Relaxed structures from a DFT study of Pd on Sc's site at the coherent twin boundary on (111) in Al3Sc (Pm-3m); a mirror twin

They can include metastable forms, forms that only their symmetry keeps from distorting, and reference structures, such as a clean host or a free molecule. Many lattices were held, and may come from another functional. Learned potentials proposed many of the starting structures, and made any amorphous part.

A periodic cell with the fault and a point defect at one site (126 Al, 1 Pd and 41 Sc atoms), relaxed in r2SCAN:
168
Lattice="8.668 -5.0045 0 0 10.0089 0 0 0 32.944" pbc="T T T"
Sc 5.763 -3.318 1.216
Al 8.653 -3.326 1.23
Al 4.317 -0.827 1.23
Al 7.21 -0.822 1.233
Sc 2.865 1.671 1.216
Al 5.763 1.675 1.245
Sc 8.649 1.678 1.23
Al 1.425 4.182 1.234
Al 4.312 4.182 1.232
Al 7.208 4.179 1.245
Al 2.868 6.683 1.234
Al 1.427 9.179 1.233
Al 4.298 2.48 3.543
Al 5.779 5.045 3.543
Al 7.21 -2.508 3.603
Sc 0.014 0.019 3.594
Al 2.886 0.013 3.603
Sc 5.768 -0.023 3.594
Al 8.643 0.021 3.606
Al 1.436 2.514 3.596
Al 7.18 2.527 3.643
Sc 2.853 5.025 3.596
Al 1.413 7.517 3.606
Al 4.319 7.507 3.596
Pd 5.402 3.553 5.535
Al 5.777 -1.659 5.949
Al 1.435 0.83 5.949
Sc 2.886 -1.659 5.974
Sc 8.658 -1.672 5.974
Al 4.37 0.915 5.951
Al 7.193 0.911 5.958
Al 2.879 3.324 5.953
Al 8.585 3.323 5.958
Al 1.447 5.836 5.957
Al 7.17 5.766 5.951
Al 4.339 5.853 5.953
Al 5.792 1.679 8.245
Al 4.368 4.15 8.218
Al 7.22 4.152 8.245
Al 8.637 -3.448 8.281
Sc 5.787 -3.283 8.314
Al 4.415 -0.753 8.281
Al 7.156 -0.759 8.282
Sc 2.847 1.633 8.314
Al 1.561 4.192 8.278
Sc 0.048 6.644 8.316
Al 2.928 6.56 8.278
Al 1.346 9.194 8.282
Sc 2.902 -1.676 10.596
Al 5.79 -1.659 10.65
Al 1.441 0.818 10.65
Al 4.344 0.832 10.641
Al 7.234 0.829 10.642
Sc 0.013 3.328 10.596
Al 2.907 3.325 10.64
Sc 5.791 3.328 10.614
Al 1.471 5.823 10.647
Al 4.352 5.827 10.64
Al 7.229 5.829 10.641
Al 0.009 8.332 10.642
Al 4.348 -2.511 12.984
Al 7.233 -2.511 12.985
Al 2.901 -0.006 12.985
Sc 5.791 -0.004 12.989
Al 1.458 2.493 12.984
Al 4.344 2.493 12.996
Al 7.237 2.494 12.996
Al 0.012 4.998 12.986
Sc 2.905 4.995 12.988
Al 5.791 4.999 12.996
Al 1.456 7.498 12.986
Sc 0.008 9.999 12.989
Al 4.346 -0.84 15.349
Al 7.232 -0.84 15.35
Al 0.01 1.659 15.349
Al 1.457 4.164 15.349
Al 2.901 6.664 15.349
Al 1.453 9.169 15.35
Sc 5.789 -3.343 15.356
Sc 2.9 1.661 15.356
Al 5.789 1.662 15.352
Al 4.345 4.163 15.351
Al 7.233 4.163 15.352
Sc 0.012 6.665 15.356
Sc 2.898 -1.674 17.705
Al 5.787 -1.674 17.712
Al 1.453 0.829 17.712
Al 4.344 0.829 17.711
Al 7.231 0.828 17.711
Sc 0.008 3.33 17.705
Al 2.898 3.332 17.711
Sc 5.787 3.33 17.708
Al 1.453 5.833 17.712
Al 4.342 5.832 17.711
Al 7.232 5.832 17.711
Al 0.008 8.336 17.711
Al 4.338 -2.505 20.07
Al 7.229 -2.505 20.069
Sc 0.006 -0.003 20.077
Al 2.894 -0.005 20.069
Sc 5.784 -0.005 20.077
Al 1.448 2.499 20.07
Al 4.34 2.5 20.07
Al 7.227 2.499 20.071
Al 0.005 4.999 20.069
Sc 2.894 5.001 20.077
Al 5.783 4.999 20.07
Al 1.451 7.504 20.069
Sc 5.78 -3.338 22.437
Al 4.334 -0.836 22.419
Al 7.226 -0.836 22.419
Al 0.001 1.668 22.419
Sc 2.891 1.666 22.437
Al 5.78 1.668 22.42
Al 1.445 4.167 22.42
Al 4.337 4.168 22.419
Al 7.223 4.168 22.42
Sc 0.002 6.671 22.438
Al 2.891 6.673 22.42
Al 1.447 9.172 22.419
Sc 2.887 -1.668 24.762
Sc 8.666 -1.668 24.762
Al 5.776 -1.582 24.762
Al 1.368 0.792 24.762
Al 4.406 0.792 24.763
Al 7.147 0.792 24.763
Sc 5.776 3.337 24.762
Al 2.887 3.423 24.762
Al 8.665 3.422 24.763
Al 1.516 5.796 24.763
Al 4.257 5.796 24.762
Al 7.295 5.796 24.763
Al 8.661 -3.332 27.105
Al 4.326 -0.832 27.105
Al 7.218 -0.832 27.105
Sc 2.883 1.671 27.086
Al 5.772 1.674 27.105
Sc 8.662 1.671 27.088
Al 1.437 4.172 27.105
Al 4.33 4.172 27.106
Al 7.214 4.172 27.105
Al 2.883 6.677 27.105
Sc 5.772 6.675 27.086
Al 1.439 9.177 27.105
Sc 5.768 0.006 29.446
Sc 2.878 5.01 29.448
Sc 8.657 5.009 29.446
Al 4.322 -2.496 29.454
Al 7.213 -2.496 29.454
Al 2.878 0.004 29.454
Al 8.658 0.004 29.456
Al 1.432 2.508 29.454
Al 4.324 2.508 29.457
Al 7.212 2.508 29.458
Al 5.768 5.009 29.457
Al 1.435 7.512 29.456
Sc 2.875 -1.661 31.817
Al 5.765 -1.659 31.81
Sc 8.653 -1.661 31.817
Al 1.429 0.84 31.81
Al 4.321 0.841 31.812
Al 7.21 0.842 31.814
Al 2.875 3.345 31.812
Sc 5.765 3.343 31.832
Al 8.653 3.342 31.814
Al 1.431 5.845 31.815
Al 4.319 5.845 31.812
Al 7.21 5.845 31.812

A periodic cell with the fault and a point defect at one site (126 Al, 1 Pd and 41 Sc atoms), relaxed in r2SCAN:
168
Lattice="8.668 -5.0045 0 0 10.0089 0 0 0 32.944" pbc="T T T"
Sc 5.763 -3.308 1.222
Al 4.34 -0.816 1.234
Al 7.239 -0.846 1.235
Sc 2.937 1.696 1.215
Al 5.809 1.685 1.242
Al 1.464 4.167 1.234
Al 4.364 4.188 1.242
Sc 0.017 6.645 1.222
Al 2.887 6.692 1.235
Al 1.431 -0.794 1.282
Al 0.028 1.636 1.282
Al 7.297 4.213 1.312
Al 7.278 -2.569 3.586
Al 4.34 -2.496 3.592
Al 2.829 0.012 3.577
Sc 5.788 -0.006 3.6
Al 1.425 2.443 3.577
Al 4.34 2.505 3.583
Al 7.228 2.487 3.584
Al 0.009 5.007 3.592
Sc 2.889 5.016 3.6
Al 5.768 5.016 3.584
Al 1.414 7.587 3.586
Pd 8.282 4.782 4.036
Al 5.785 -1.676 5.938
Al 1.407 0.812 5.878
Al 4.312 0.827 5.931
Al 7.216 0.836 5.945
Al 2.872 3.32 5.931
Al 1.441 5.848 5.938
Al 4.332 5.831 5.945
Al 7.187 -4.139 5.993
Sc 2.913 -1.682 5.969
Sc 5.748 3.319 5.963
Sc 0 3.364 5.969
Al 0.009 8.294 5.993
Al 8.659 -3.433 8.28
Al 4.399 -0.79 8.287
Al 7.136 -0.793 8.292
Al 5.765 1.579 8.289
Sc 2.875 1.66 8.284
Sc 8.661 1.652 8.304
Al 1.515 4.204 8.287
Al 4.25 4.203 8.289
Al 7.287 4.207 8.293
Al 2.881 6.576 8.292
Sc 5.762 6.674 8.304
Al 1.357 9.215 8.28
Al 5.768 -1.672 10.639
Sc 8.658 -1.675 10.613
Al 1.44 0.831 10.634
Al 4.323 0.831 10.631
Al 7.213 0.83 10.639
Al 2.881 3.328 10.631
Sc 5.774 3.333 10.62
Al 8.661 3.326 10.639
Al 1.436 5.831 10.639
Al 4.325 5.832 10.639
Al 7.211 5.838 10.639
Sc 2.879 8.335 10.613
Al 7.214 -2.507 12.987
Al 2.881 -0.004 12.986
Sc 5.77 -0.004 12.979
Al 8.66 -0.005 12.987
Al 1.437 2.496 12.986
Al 4.325 2.497 12.987
Al 7.216 2.497 12.988
Sc 2.882 4.998 12.979
Al 5.771 5.001 12.988
Sc 8.66 5 12.98
Al 1.437 7.501 12.987
Al 4.325 7.502 12.987
Al 8.661 -3.342 15.346
Al 4.328 -0.838 15.346
Al 7.215 -0.837 15.347
Sc 2.883 1.664 15.349
Al 5.771 1.663 15.347
Sc 8.661 1.662 15.349
Al 1.439 4.167 15.346
Al 4.326 4.167 15.347
Al 7.217 4.167 15.347
Al 2.882 6.667 15.347
Sc 5.77 6.669 15.349
Al 1.436 9.171 15.346
Al 5.773 -1.67 17.707
Sc 8.662 -1.671 17.703
Al 1.438 0.83 17.707
Al 4.329 0.83 17.707
Al 7.216 0.83 17.707
Al 2.883 3.334 17.707
Sc 5.772 3.332 17.704
Al 8.662 3.334 17.707
Al 1.44 5.835 17.707
Al 4.327 5.834 17.707
Al 7.218 5.835 17.707
Sc 2.884 8.337 17.703
Al 7.221 -2.503 20.066
Al 2.886 -0.003 20.066
Sc 5.775 -0.002 20.075
Al 8.665 -0.003 20.066
Al 1.44 2.501 20.066
Al 4.332 2.501 20.067
Al 7.219 2.501 20.066
Sc 2.886 5.002 20.075
Al 5.776 5.001 20.066
Sc 8.664 5.002 20.075
Al 1.443 7.506 20.066
Al 4.33 7.505 20.066
Sc 5.779 -3.336 22.434
Al 1.447 -0.835 22.417
Al 4.333 -0.835 22.418
Al 7.225 -0.835 22.418
Al 0 1.671 22.417
Sc 2.889 1.668 22.435
Al 5.779 1.67 22.418
Al 1.444 4.17 22.418
Al 4.336 4.169 22.418
Al 7.221 4.169 22.416
Sc 0 6.672 22.434
Al 2.89 6.674 22.418
Al 7.302 -4.211 24.762
Sc 2.892 -1.665 24.761
Al 5.783 -1.58 24.762
Al 1.374 0.793 24.762
Al 4.413 0.794 24.762
Al 7.154 0.794 24.763
Sc 0.004 3.337 24.761
Sc 5.784 3.339 24.761
Al 2.894 3.425 24.762
Al 1.523 5.798 24.762
Al 4.264 5.798 24.763
Al 0.004 8.429 24.762
Sc 5.787 -3.331 27.087
Al 1.454 -0.829 27.11
Al 4.341 -0.83 27.104
Al 7.233 -0.83 27.104
Al 0.009 1.673 27.11
Sc 2.899 1.674 27.085
Al 5.788 1.675 27.105
Al 1.452 4.174 27.104
Al 4.345 4.175 27.105
Al 7.231 4.175 27.111
Sc 0.009 6.677 27.087
Al 2.898 6.679 27.104
Sc 5.793 0.008 29.449
Sc 2.904 5.013 29.449
Al 4.347 -2.494 29.453
Al 7.237 -2.495 29.458
Sc 0.014 0.008 29.47
Al 2.904 0.009 29.456
Al 1.46 2.51 29.456
Al 4.35 2.512 29.453
Al 7.236 2.51 29.459
Al 0.013 5.011 29.453
Al 5.792 5.011 29.459
Al 1.458 7.514 29.458
Al 7.239 -4.158 31.834
Sc 2.91 -1.658 31.812
Al 5.798 -1.657 31.817
Al 1.467 0.847 31.825
Al 4.353 0.843 31.812
Al 7.236 0.844 31.82
Sc 0.019 3.349 31.812
Al 2.906 3.348 31.812
Sc 5.798 3.347 31.823
Al 1.464 5.85 31.817
Al 4.349 5.845 31.82
Al 0.019 8.348 31.834

A periodic cell with the fault and a point defect at one site (126 Al, 1 Pd and 41 Sc atoms), relaxed in r2SCAN:
168
Lattice="8.668 -5.0045 0 0 10.0089 0 0 0 32.944" pbc="T T T"
Pd 2.889 1.165 0.894
Sc 5.79 -3.34 1.233
Al 4.362 -0.861 1.247
Al 7.224 -0.831 1.236
Al 0.086 1.675 1.242
Al 5.692 1.675 1.242
Sc 8.656 1.665 1.233
Al 1.488 4.119 1.25
Al 4.29 4.119 1.25
Al 7.223 4.174 1.236
Al 2.889 6.667 1.244
Al 1.417 9.147 1.247
Al 2.889 0.062 3.527
Al 1.483 2.504 3.543
Al 4.295 2.504 3.543
Al 4.34 -2.481 3.589
Al 7.24 -2.507 3.595
Sc 5.813 -0.01 3.613
Al 7.206 2.498 3.595
Al 0.013 5.013 3.595
Al 5.766 5.013 3.595
Sc 8.633 4.994 3.613
Sc 2.889 5.051 3.618
Al 1.438 7.528 3.589
Al 7.222 -4.156 5.946
Al 5.777 -1.662 5.945
Al 1.444 0.846 5.924
Al 4.334 0.846 5.924
Al 7.224 0.849 5.946
Al 2.889 3.351 5.933
Al 1.441 5.85 5.95
Al 4.337 5.85 5.95
Al 0.002 8.346 5.945
Sc 2.889 -1.658 5.958
Sc 8.665 -1.654 5.973
Sc 5.781 3.351 5.973
Sc 5.78 -3.328 8.288
Al 1.373 -0.784 8.287
Al 4.405 -0.784 8.287
Al 7.147 -0.783 8.291
Al 0.002 1.589 8.288
Al 5.777 1.589 8.288
Sc 2.889 1.677 8.264
Sc 8.667 1.677 8.288
Al 1.52 4.223 8.29
Al 4.259 4.223 8.29
Al 7.3 4.222 8.291
Al 2.889 6.598 8.292
Al 7.224 -4.165 10.629
Sc 2.889 -1.665 10.618
Al 5.778 -1.663 10.629
Sc 8.667 -1.663 10.615
Al 1.446 0.839 10.627
Al 4.332 0.839 10.627
Al 7.222 0.839 10.629
Al 2.889 3.339 10.628
Sc 5.779 3.341 10.615
Al 1.445 5.843 10.629
Al 4.333 5.843 10.629
Al 0.001 8.346 10.629
Al 4.335 -2.5 12.984
Al 7.222 -2.5 12.984
Sc 0 0.002 12.975
Al 2.889 0.004 12.981
Sc 5.778 0.002 12.975
Al 1.445 2.504 12.981
Al 4.333 2.504 12.981
Al 7.224 2.504 12.984
Al 0 5.008 12.984
Sc 2.889 5.006 12.975
Al 5.778 5.008 12.984
Al 1.443 7.509 12.984
Sc 5.779 -3.337 15.347
Al 1.444 -0.833 15.344
Al 4.335 -0.833 15.344
Al 7.222 -0.833 15.343
Al 0 1.668 15.343
Sc 2.889 1.668 15.343
Al 5.779 1.668 15.343
Al 1.445 4.171 15.344
Al 4.333 4.171 15.344
Al 7.224 4.171 15.343
Sc 0 6.672 15.347
Al 2.889 6.672 15.344
Al 5.778 -1.668 17.705
Sc 8.667 -1.669 17.702
Al 1.444 0.833 17.705
Al 4.335 0.833 17.705
Al 7.222 0.832 17.705
Al 2.889 3.336 17.704
Sc 5.78 3.335 17.702
Al 1.446 5.836 17.705
Al 4.333 5.836 17.705
Al 7.225 5.837 17.705
Al 0 8.341 17.705
Sc 2.889 8.338 17.703
Al 7.225 -2.504 20.067
Al 2.889 -0.004 20.065
Sc 5.778 -0.003 20.073
Al 1.443 2.501 20.065
Al 4.336 2.501 20.065
Al 7.222 2.5 20.067
Al 0 5 20.067
Sc 2.889 5.001 20.073
Al 5.779 5 20.067
Al 1.446 7.505 20.067
Al 4.332 7.505 20.067
Sc 0 10.006 20.073
Al 4.332 -0.839 22.417
Al 7.223 -0.838 22.417
Al 0 1.666 22.417
Sc 2.889 1.664 22.43
Al 5.778 1.666 22.417
Al 1.443 4.165 22.417
Al 4.335 4.165 22.417
Al 7.223 4.166 22.417
Sc 0 6.668 22.441
Al 2.889 6.67 22.417
Sc 5.779 6.668 22.441
Al 1.447 9.17 22.417
Sc 8.666 -1.671 24.759
Al 5.776 -1.584 24.763
Al 1.378 0.791 24.766
Al 4.401 0.791 24.766
Al 7.145 0.787 24.763
Sc 5.781 3.333 24.759
Al 2.889 3.408 24.766
Al 1.52 5.788 24.764
Al 4.258 5.788 24.764
Al 7.302 5.791 24.763
Sc 2.889 8.333 24.761
Al 0.002 8.425 24.763
Al 4.331 -0.84 27.106
Al 7.226 -0.841 27.103
Al 0.001 1.665 27.106
Sc 2.889 1.665 27.12
Al 5.777 1.665 27.106
Al 1.444 4.163 27.107
Al 4.334 4.163 27.107
Al 7.221 4.163 27.103
Sc 0 6.667 27.088
Al 2.889 6.668 27.106
Sc 5.778 6.667 27.088
Al 1.447 9.169 27.106
Sc 5.784 -0.009 29.445
Sc 8.663 4.996 29.445
Al 7.223 -2.508 29.456
Al 2.889 -0.012 29.471
Al 1.444 2.498 29.481
Al 4.334 2.498 29.481
Al 7.223 2.496 29.456
Al 0.004 4.997 29.459
Sc 2.889 4.993 29.456
Al 5.774 4.997 29.459
Al 1.446 7.496 29.462
Al 4.332 7.496 29.462
Al 7.238 -4.167 31.829
Al 5.771 -1.673 31.822
Sc 8.638 -1.65 31.817
Al 1.421 0.833 31.798
Al 4.357 0.833 31.798
Al 7.208 0.837 31.829
Sc 5.808 3.354 31.817
Al 1.449 5.816 31.831
Al 4.329 5.816 31.831
Al 0.008 8.336 31.822
Sc 2.889 8.304 31.822
Al 2.889 3.29 31.898
